Relaxed structures from a DFT study of interstitial O at the metastable form of the coincidence interface of Al-terminated θ-CuAl2(001) with Ta-terminated WC-type TaN(0001)

They can include metastable forms and reference structures, such as a clean host or a free molecule. Learned potentials proposed many of the starting structures, and made any amorphous part.

A slab (Al62Cu31N45Ta60), relaxed in r2SCAN with the first 48 atoms held:
198
Lattice="6.0007 6.0007 0 -12.0015 6.0007 0 0 0 35.87" pbc="T T F"
N 1.967 2.003 13.746
N -9.244 5.205 13.701
N -1.64 5.608 13.749
N 5.959 5.995 13.748
N -4.458 6.418 13.737
N -7.236 7.208 13.728
N -5.248 9.198 13.729
N -0.849 2.811 13.8
N -3.647 3.6 13.75
N 3.955 4.006 13.758
N -6.449 4.395 13.77
N 1.171 4.793 13.791
N 3.167 6.791 13.792
N 0.359 7.603 13.777
N -2.434 8.411 13.771
Ta -2.058 4.021 15.233
Ta -4.83 4.807 15.187
Ta -7.667 5.622 15.172
Ta -0.032 5.969 15.22
Ta -10.415 6.375 15.155
Ta -2.847 6.792 15.186
Ta 1.994 7.993 15.224
Ta -8.406 8.381 15.191
Ta -3.663 9.628 15.174
Ta -6.42 10.367 15.196
Ta -1.217 1.165 15.271
Ta 0.796 3.179 15.269
Ta 2.786 5.175 15.32
Ta -5.641 7.603 15.251
Ta -0.816 8.777 15.311
Cu -6.507 4.689 17.241
Cu -2.725 8.471 17.238
Cu -9.609 7.434 17.337
Cu -5.468 11.582 17.341
Cu -2.266 2.542 17.418
Cu -0.575 4.23 17.422
Al -4.4 3.554 17.631
Al -8.997 4.958 17.6
Al -4.42 6.395 17.588
Al -1.588 6.365 17.612
Al 1.157 6.792 17.597
Al -7.696 9.639 17.56
Al -7.13 7.01 17.697
Al -5.054 9.099 17.7
Al 0.059 1.906 17.804
Al 1.781 4.058 17.799
Al 3.898 6.176 17.794
Al -0.806 8.773 18.719
Ta -0.044 6.005 5.299
Ta -1.267 1.228 6.515
Ta 0.74 3.312 6.535
Ta -2.003 4.101 6.54
Ta -4.817 4.779 6.519
Ta 2.65 5.222 6.536
Ta -7.634 5.596 6.493
Ta -10.452 6.421 6.503
Ta -2.74 6.733 6.52
Ta -5.636 7.595 6.493
Ta 1.861 7.964 6.541
Ta -8.472 8.433 6.504
Ta -0.771 8.702 6.523
Ta -3.621 9.582 6.493
Ta -6.46 10.413 6.504
N 1.957 2.002 7.978
N -0.847 2.816 8.009
N -3.65 3.61 7.987
N 3.96 4.004 7.979
N -6.445 4.409 7.968
N -9.246 5.201 7.96
N 5.947 6.015 7.973
N -4.448 6.406 7.968
N 3.146 6.808 8.01
N -7.242 7.203 7.959
N -2.436 8.398 7.991
N -5.24 9.207 7.961
N 1.21 4.752 8.084
N -1.709 5.596 8.074
N 0.365 7.671 8.076
Ta -1.242 1.202 9.418
Ta 0.767 3.195 9.427
Ta -2.048 4.003 9.424
Ta -4.845 4.806 9.408
Ta 2.768 5.195 9.428
Ta -7.637 5.598 9.389
Ta -0.037 5.999 9.359
Ta -10.44 6.4 9.396
Ta -2.842 6.797 9.41
Ta -5.637 7.599 9.39
Ta 1.958 8.009 9.426
Ta -8.434 8.396 9.398
Ta -0.834 8.804 9.415
Ta -3.637 9.598 9.39
Ta -6.439 10.4 9.399
N -9.242 5.201 10.844
N -7.241 7.203 10.848
N -5.242 9.203 10.849
N 1.961 2.002 10.863
N -0.842 2.799 10.893
N -3.646 3.604 10.881
N 3.961 4.002 10.867
N -6.444 4.403 10.866
N 1.161 4.802 10.884
N -1.635 5.605 10.871
N 5.956 6.004 10.86
N -4.447 6.406 10.862
N 3.163 6.803 10.895
N 0.357 7.599 10.877
N -2.44 8.406 10.872
Ta -1.239 1.201 12.34
Ta 0.761 3.2 12.337
Ta -2.038 4 12.325
Ta -4.841 4.799 12.311
Ta 2.762 5.199 12.341
Ta -7.638 5.598 12.293
Ta -0.035 6 12.315
Ta -10.441 6.402 12.293
Ta -2.837 6.802 12.309
Ta -5.639 7.601 12.301
Ta 1.96 7.997 12.33
Ta -8.438 8.401 12.304
Ta -0.838 8.799 12.332
Ta -3.636 9.598 12.294
Ta -6.44 10.4 12.305
Cu -3.443 1.903 19.334
Cu -8.82 8.334 19.334
Cu -6.385 10.776 19.312
Cu -5.938 5.186 19.446
Cu 0.027 5.4 19.355
Cu -3.206 7.897 19.446
Al -1.936 3.88 19.852
Al -10.265 6.224 19.895
Al -1.147 1.067 20.355
Al 0.884 3.117 20.382
Al -8.3 4.275 20.607
Al -5.144 9.052 20.624
Al -5.159 3.088 20.742
Al 3.758 4.209 20.724
Al -3.875 5.844 20.714
Al 1.909 6.044 20.727
Al -7.068 7.116 20.653
Al -1.118 7.141 20.759
Cu -3.072 2.151 21.678
Cu -0.181 5.064 21.72
Cu -9.181 8.043 21.674
Cu -6.063 11.159 21.651
Cu -6.136 5.103 21.826
Cu -3.151 8.11 21.818
Al 0.822 1.164 22.882
Al -1.074 3.053 22.895
Al 1.878 4.127 22.933
Al 3.861 6.087 22.91
Al -7.067 9.039 22.9
Al -4.061 10.197 22.936
Al -4.064 4.176 23.007
Al -8.178 6.052 23
Al -2.2 6.056 23.031
Al -5.173 7.106 22.987
Al 0.794 7.162 22.969
Al -1.135 9.096 23.01
Cu -3.111 2.092 24.09
Cu -9.142 8.111 24.095
Cu -6.123 11.134 24.067
Cu -0.151 5.115 24.158
Cu -3.165 8.11 24.23
Cu -6.149 5.099 24.279
Al -5.249 9.084 25.147
Al -5.153 3.008 25.192
Al 3.826 4.142 25.189
Al -2.17 4.16 25.231
Al -10.06 6.073 25.246
Al 1.891 6.052 25.238
Al -1.069 1.151 25.272
Al 0.799 3.056 25.268
Al -7.132 7.142 25.307
Al -1.136 7.15 25.321
Al -8.226 4.128 25.441
Al -4.116 6.037 25.419
Cu -6.143 11.021 26.529
Cu -3.204 2.023 26.591
Cu -3.435 8.125 26.637
Cu -9.092 8.173 26.622
Cu -0.097 5.202 26.748
Cu -6.125 4.811 26.778
Al -1.135 3.014 27.514
Al -3.744 4.167 27.457
Al 0.33 7.832 27.503
Al 0.894 1.006 27.587
Al -8.131 6.079 27.593
Al -6.134 8.532 27.595
Cu 4.447 6.596 27.724
Al -4.122 10.377 27.719
Al -2.158 6.331 27.786
Al 1.377 3.582 27.931
Al 3.951 4.196 27.941
Al 2.101 6.082 28.018
Al -1.691 9.326 28.118
Al -4.875 6.34 28.217
Al -3.764 8.321 29.365

A slab (Al62Cu31N45OTa60), relaxed in r2SCAN with the first 48 atoms held:
199
Lattice="6.0007 6.0007 0 -12.0015 6.0007 0 0 0 35.87" pbc="T T F"
N 1.967 2.003 13.746
N -9.244 5.205 13.701
N -1.64 5.608 13.749
N 5.959 5.995 13.748
N -4.458 6.418 13.737
N -7.236 7.208 13.728
N -5.248 9.198 13.729
N -0.849 2.811 13.8
N -3.647 3.6 13.75
N 3.955 4.006 13.758
N -6.449 4.395 13.77
N 1.171 4.793 13.791
N 3.167 6.791 13.792
N 0.359 7.603 13.777
N -2.434 8.411 13.771
Ta -2.058 4.021 15.233
Ta -4.83 4.807 15.187
Ta -7.667 5.622 15.172
Ta -0.032 5.969 15.22
Ta -10.415 6.375 15.155
Ta -2.847 6.792 15.186
Ta 1.994 7.993 15.224
Ta -8.406 8.381 15.191
Ta -3.663 9.628 15.174
Ta -6.42 10.367 15.196
Ta -1.217 1.165 15.271
Ta 0.796 3.179 15.269
Ta 2.786 5.175 15.32
Ta -5.641 7.603 15.251
Ta -0.816 8.777 15.311
Cu -6.507 4.689 17.241
Cu -2.725 8.471 17.238
Cu -9.609 7.434 17.337
Cu -5.468 11.582 17.341
Cu -2.266 2.542 17.418
Cu -0.575 4.23 17.422
Al -4.4 3.554 17.631
Al -8.997 4.958 17.6
Al -4.42 6.395 17.588
Al -1.588 6.365 17.612
Al 1.157 6.792 17.597
Al -7.696 9.639 17.56
Al -7.13 7.01 17.697
Al -5.054 9.099 17.7
Al 0.059 1.906 17.804
Al 1.781 4.058 17.799
Al 3.898 6.176 17.794
Al -0.806 8.773 18.719
Ta -1.244 1.205 6.514
Ta 0.756 3.206 6.514
Ta -2.041 4.003 6.514
Ta -4.84 4.802 6.507
Ta 2.757 5.206 6.514
Ta -7.642 5.603 6.5
Ta -0.041 6.003 6.515
Ta -10.445 6.406 6.503
Ta -2.84 6.802 6.507
Ta -5.642 7.604 6.5
Ta 1.959 8.003 6.515
Ta -8.445 8.406 6.504
Ta -0.84 8.802 6.508
Ta -3.642 9.604 6.5
Ta -6.445 10.406 6.504
N 1.955 2.007 7.98
N -0.843 2.805 7.99
N -3.642 3.602 7.987
N 3.955 4.007 7.981
N -6.442 4.402 7.979
N 1.157 4.805 7.99
N -9.245 5.205 7.973
N -1.641 5.603 7.987
N 5.955 6.007 7.98
N -4.442 6.403 7.978
N 3.157 6.805 7.991
N -7.245 7.206 7.973
N 0.358 7.604 7.988
N -2.441 8.404 7.979
N -5.245 9.206 7.974
Ta -1.239 1.199 9.416
Ta 0.762 3.2 9.416
Ta -2.037 3.998 9.415
Ta -4.837 4.797 9.406
Ta 2.762 5.2 9.417
Ta -7.637 5.598 9.396
Ta -0.036 5.998 9.416
Ta -10.44 6.4 9.399
Ta -2.836 6.798 9.406
Ta -5.637 7.599 9.397
Ta 1.964 7.998 9.416
Ta -8.439 8.401 9.401
Ta -0.836 8.798 9.41
Ta -3.637 9.599 9.396
Ta -6.439 10.401 9.402
N -9.241 5.202 10.846
N 1.957 2.006 10.859
N -0.841 2.802 10.879
N -3.64 3.599 10.87
N 3.957 4.005 10.863
N -6.441 4.398 10.861
N 1.161 4.802 10.88
N -1.638 5.601 10.87
N 5.956 6.005 10.86
N -4.441 6.402 10.858
N 3.16 6.801 10.881
N -7.24 7.203 10.851
N 0.36 7.602 10.875
N -2.436 8.402 10.861
N -5.242 9.202 10.851
Ta -1.239 1.201 12.338
Ta 0.761 3.2 12.336
Ta -2.037 3.998 12.325
Ta -4.84 4.797 12.311
Ta 2.763 5.2 12.34
Ta -7.637 5.597 12.295
Ta -0.035 6 12.329
Ta -10.441 6.402 12.294
Ta -2.836 6.801 12.311
Ta -5.639 7.6 12.303
Ta 1.962 7.997 12.33
Ta -8.439 8.402 12.305
Ta -0.837 8.799 12.333
Ta -3.636 9.598 12.295
Ta -6.441 10.401 12.306
Cu 0.031 5.412 19.345
Cu -8.809 8.349 19.314
Cu -6.386 10.785 19.314
Cu -3.433 1.898 19.363
Cu -5.905 5.171 19.441
Cu -3.227 7.862 19.433
Al -1.92 3.869 19.839
Al -10.279 6.235 19.886
Al -1.151 1.083 20.393
Al 0.882 3.132 20.376
Al -8.318 4.263 20.606
Al -7.065 7.107 20.624
Al -5.151 9.059 20.62
Al 3.752 4.228 20.716
Al -3.856 5.79 20.745
Al -5.171 3.066 20.767
Al 1.877 6.052 20.76
Al -1.134 7.136 20.755
Cu -9.185 8.029 21.624
Cu -3.119 2.121 21.749
Cu -0.233 5.056 21.705
Cu -6.074 11.156 21.666
Cu -6.151 5.098 21.807
Cu -3.17 8.092 21.798
Al 0.8 1.167 22.837
Al -1.109 3.032 22.908
Al 1.851 4.162 22.887
Al 3.875 6.096 22.946
Al -7.054 9.068 22.89
Al -8.205 6.044 22.954
Al -2.25 6.041 23.048
Al -5.196 7.104 22.977
Al 0.784 7.165 23.04
Al -1.137 9.077 22.979
Al -4.085 10.171 22.96
Al -4.121 4.128 23.093
Cu -9.164 8.147 23.989
Cu -0.201 5.11 24.119
Cu -6.082 11.15 24.126
Cu -3.129 2.07 24.187
Cu -6.163 5.094 24.241
Cu -3.194 8.105 24.196
Al 3.825 4.257 25.08
Al 0.768 3.074 25.207
Al -10.031 6.169 25.221
Al -5.264 9.05 25.238
Al -8.202 4.137 25.303
Al -2.25 4.11 25.297
Al -7.192 7.145 25.258
Al -1.074 1.098 25.379
Al -5.19 3.038 25.434
Al -4.149 6.035 25.404
Al 1.802 6.064 25.4
Al -1.14 7.186 25.352
Cu -9.094 8.419 26.395
Cu -0.303 5.092 26.576
Cu -3.322 8.118 26.593
Cu -5.754 11.085 26.648
Cu -3.131 1.949 26.753
Cu -6.293 5.162 26.764
Al -0.972 2.947 27.552
Al -3.899 4.157 27.553
Al 1.517 3.984 27.746
Al -9.309 4.661 27.741
Al 0.613 7.129 27.722
Al -1.138 9.025 27.715
Al -2.123 6.254 27.793
Al -10.663 7.128 27.788
Al -7.811 10.123 27.778
Cu -1.122 0.601 27.904
Al -7.623 7.119 27.903
Al -4.808 6.577 28.108
Al -5.43 9.088 28.086
O -9.141 6.289 28.549
Al 2.726 6.195 28.77
Al -3.18 8.383 29.288
